Relaxed surfaces of MoNaCsO4 (F-43m)

Miller indices refer to the conventional cell with roughly a = 9.1 Å. A slab's termination, or an adsorbate's site, needn't be the most stable one. Unless it was free, the lattice is the bulk crystal's, which may come from another functional.

A (111) slab (3 Cs, 3 Mo, 3 Na and 12 O atoms), relaxed in r2SCAN+rVV10 with the first 7 atoms held:
21
Lattice="6.3731 0 0 -3.1865 5.5193 0 0 0 30.6899" pbc="T T F"
Na 0 0 13.394
O 0 2.018 14.107
O -1.439 4.51 14.107
O 1.439 4.51 14.107
Mo 0 3.68 14.695
O 0 3.68 16.457
Cs 0 0 17.296
Na 3.187 1.84 7.969
O 1.455 0.84 8.899
O 4.918 0.84 8.899
O 3.187 3.839 8.899
Mo 0 0 9.448
O 0 0 11.217
Cs 3.187 1.84 11.344
Na 0 3.68 18.571
O 3.187 0.154 19.642
O 1.726 2.683 19.642
O 4.647 2.683 19.642
Mo 3.187 1.84 20.2
Cs 0 3.68 21.873
O 3.187 1.84 21.959

A (210) slab (6 Cs, 6 Mo, 6 Na and 24 O atoms), relaxed in r2SCAN+rVV10 with the first 15 atoms held:
42
Lattice="9.0129 0 0 -4.5065 10.0767 0 0 0 29.1873" pbc="T T F"
Na 2.253 9.069 12.578
O 1.018 2.47 12.936
O 3.489 7.411 13.131
Cs 0 6.046 13.586
Mo 4.506 6.046 13.586
O 3.489 4.681 14.041
O 1.018 9.622 14.236
Na 2.253 3.023 14.594
O 5.524 6.501 14.951
O 3.489 1.365 15.146
Cs 0 0 15.601
Mo 4.506 0 15.601
O -1.018 8.711 16.056
O 1.018 3.576 16.251
Na -2.253 7.054 16.609
O 1.013 8.647 8.929
O -1.466 7.222 9.62
Cs -3.932 9.112 9.671
Mo -0.228 8.419 10.115
O 0.795 2.011 10.158
O -1.109 9.935 10.392
Na -2.079 5.329 10.501
Cs 3.695 2.457 11.345
O -1.241 3.578 11.517
Mo -0.142 2.192 11.621
O 0.544 7.895 11.64
O 8.022 0.667 11.935
O 5.505 5.588 12.213
Cs 5.266 3.716 16.409
O 5.504 0.456 17.015
O -1.019 5.336 17.124
Mo 0.014 3.991 17.619
O -1.008 2.597 18.019
O 4.085 5.903 18.033
O 3.467 8.743 18.287
Na 7.115 0.679 18.484
Cs 0.304 7.698 18.631
O -2.845 7.751 18.767
Mo 4.444 7.389 18.925
O 0.987 4.544 19.001
Na 2.937 4.999 19.836
O 3.915 6.992 20.557

A (110) slab (4 Cs, 4 Mo, 4 Na and 16 O atoms), relaxed in r2SCAN+rVV10 with the first 12 atoms held:
28
Lattice="6.3731 0 0 0 9.0129 0 0 0 28.8179" pbc="T T F"
Cs 3.187 0 12.816
Mo 3.187 4.506 12.816
O 1.747 5.524 12.816
O 4.626 5.524 12.816
Na 0 6.76 12.816
O 3.187 3.489 14.255
O 0 7.995 14.563
Mo 0 0 16.002
O 1.439 1.018 16.002
O 4.934 1.018 16.002
Na 3.187 2.253 16.002
Cs 0 4.506 16.002
O 1.446 0.766 9.737
O 4.927 0.766 9.737
Na 3.187 2 9.667
Mo 0 0.103 10.511
Cs 0 4.187 10.636
O 0 7.339 10.558
O 3.187 3.511 11.331
O 0 0.652 12.182
O 3.187 5.158 16.636
O 0 8.017 17.487
Cs 3.187 8.693 18.182
O 3.187 2.832 18.26
Mo 3.187 4.61 18.307
O 1.74 5.272 19.081
O 4.633 5.272 19.081
Na 0 6.507 19.151
